Relaxed point defects in MnSn3O8 (P2/c)

Each is one defect in a periodic cell, named by the atoms that it adds and removes. Nearby atoms may have rearranged, and its site needn't be the most stable one. Unless it was free, the lattice is the bulk crystal's, which may come from another functional.

One O vacancy (Mn8O63Sn24), relaxed in r2SCAN+rVV10:
95
Lattice="-0.1191 -0.0013 10.2004 9.1786 0.0008 5.0406 18.3589 11.2399 10.0797" pbc="T T T"
O 3.474 0.606 2.905
Sn 6.992 1.857 3.844
O 5.66 0.593 4.681
O 5.858 3.386 4.721
O 0.924 0.569 4.765
O 8.263 5.003 5.447
O 8.036 2.094 5.582
Mn 9.159 0.803 6.31
Sn 4.55 0.978 6.349
Sn 6.968 3.759 6.393
O 10.295 2.141 7.055
O 5.824 2.248 7.275
O 8.172 0.571 7.933
O 12.431 3.411 7.918
O 12.578 6.169 7.938
O 3.43 0.56 8.007
O 8.025 3.489 8.11
Sn 11.322 1.862 8.82
Sn 6.944 1.862 8.94
Sn 13.741 4.665 8.862
Mn 9.101 4.795 8.935
Sn 16.151 7.512 8.882
O 10.281 3.496 9.629
O 14.832 6.221 9.724
O 5.624 0.572 9.777
O 5.807 3.377 9.825
O 10.11 6.174 9.84
O 14.995 9.018 9.758
O 0.881 0.563 9.867
O 12.455 2.259 10.472
O 12.635 5.047 10.523
O 17.169 7.81 10.581
O 7.972 2.107 10.692
Mn 18.349 6.459 11.342
Sn 20.544 9.373 11.296
Mn 9.095 0.808 11.416
Sn 4.512 0.937 11.445
Sn 11.304 3.777 11.359
Sn 13.732 6.61 11.402
Sn 16.138 9.386 11.421
Sn 6.885 3.769 11.524
O 19.506 7.703 12.12
O 10.226 2.108 12.152
O 14.84 5.05 12.275
O 15.019 7.862 12.329
O 19.318 10.679 12.287
O 5.751 2.245 12.379
O 10.076 5.054 12.378
O 8.107 0.578 13.041
O 12.409 3.369 13.027
O 17.417 6.16 12.98
O 21.645 8.997 12.972
O 12.606 6.193 13.054
O 17.199 9.134 13.167
O 7.944 3.516 13.26
Sn 11.276 1.816 13.863
Sn 13.715 4.644 13.925
Sn 20.498 7.493 13.881
Sn 22.912 10.282 13.883
Mn 18.31 10.437 13.908
Mn 9.084 4.82 13.989
Sn 16.149 7.445 13.976
O 10.211 3.489 14.714
O 19.435 9.151 14.665
O 14.777 6.207 14.826
O 14.998 8.98 14.849
O 10.103 6.155 14.909
O 12.417 2.191 15.529
O 21.622 7.879 15.527
O 21.792 10.676 15.547
O 26.541 10.697 15.462
O 12.58 5.016 15.601
O 17.234 5.103 15.664
O 17.168 7.732 15.727
Sn 11.331 3.665 16.383
Sn 20.481 9.396 16.409
Mn 18.267 6.424 16.496
Sn 13.652 6.592 16.499
Sn 16.087 9.381 16.517
O 19.415 7.74 17.21
O 24.002 10.66 17.311
O 14.722 5.041 17.398
O 14.942 7.862 17.403
O 19.253 10.686 17.4
O 17.298 6.207 18.143
O 21.597 8.99 18.066
O 17.121 9.157 18.258
Sn 20.454 7.468 18.937
Sn 22.892 10.247 18.977
Mn 18.25 10.438 19.012
O 19.378 9.139 19.754
O 21.563 7.859 20.608
O 21.766 10.633 20.646
O 26.482 10.681 20.561
O 23.943 10.65 22.424
